Relaxed point defects in MgTe (P63/mmc)

Each is one defect in a periodic cell, named by the atoms that it adds and removes. Nearby atoms may have rearranged, and its site needn't be the most stable one. Unless it was free, the lattice is the bulk crystal's, which may come from another functional.

One Mg vacancy (Mg35Te36), relaxed in r2SCAN+rVV10:
71
Lattice="-12.5724 0 0 6.2862 -10.888 0 0 0 13.6785" pbc="T T T"
Mg -4.223 -7.315 0
Mg 0 -7.259 0.014
Mg 4.223 -7.315 0
Mg -2.063 -3.573 0
Mg 2.063 -3.573 0
Mg -8.447 0 0
Mg -4.125 0 0
Te -2.099 -8.47 1.722
Te 2.099 -8.47 1.722
Te -6.286 -8.446 1.729
Te -8.379 -4.838 1.692
Te -4.194 -4.838 1.692
Te 0 -4.835 1.722
Te -10.457 -1.221 1.729
Te -6.286 -1.213 1.692
Te -2.115 -1.221 1.729
Mg 0 0 3.252
Mg -8.333 -7.256 3.415
Mg -4.24 -7.256 3.415
Mg 0 -7.259 3.415
Mg -10.45 -3.588 3.415
Mg -6.286 -3.629 3.413
Mg -2.122 -3.588 3.415
Mg -8.404 -0.043 3.415
Mg -4.169 -0.043 3.415
Te -4.201 -9.684 5.124
Te 0 -9.696 5.107
Te 4.201 -9.684 5.124
Te -2.111 -6.04 5.107
Te 2.111 -6.04 5.107
Te 0 -2.408 5.124
Te -6.286 -6.02 5.167
Te -8.357 -2.434 5.167
Te -4.216 -2.434 5.167
Mg -4.195 -7.265 6.839
Mg 0 -7.259 6.793
Mg 4.195 -7.265 6.839
Mg -2.091 -3.623 6.839
Mg 2.091 -3.623 6.839
Mg -8.389 0 6.839
Mg -4.183 0 6.839
Mg 0 0 6.839
Mg -6.286 -3.629 6.886
Te -2.071 -8.454 8.511
Te 2.071 -8.454 8.511
Te 0 -4.868 8.511
Te -6.286 -8.48 8.555
Te -8.397 -4.848 8.571
Te -4.175 -4.848 8.571
Te -10.487 -1.204 8.555
Te -6.286 -1.192 8.571
Te -2.086 -1.204 8.555
Mg -2.118 -10.845 10.264
Mg 2.118 -10.845 10.264
Mg -4.164 -7.3 10.264
Mg 0 -7.259 10.265
Mg 4.164 -7.3 10.264
Mg -6.286 -3.629 10.263
Mg -2.047 -3.632 10.264
Mg 2.047 -3.632 10.264
Mg 0 0 10.427
Te -4.171 -9.667 11.949
Te 4.171 -9.667 11.949
Te 0 -2.442 11.949
Te 0 -9.675 11.987
Te -6.286 -6.053 11.956
Te -2.093 -6.05 11.987
Te 2.093 -6.05 11.987
Te -8.385 -2.418 11.956
Te -4.188 -2.418 11.956
Mg -6.286 -3.629 13.665
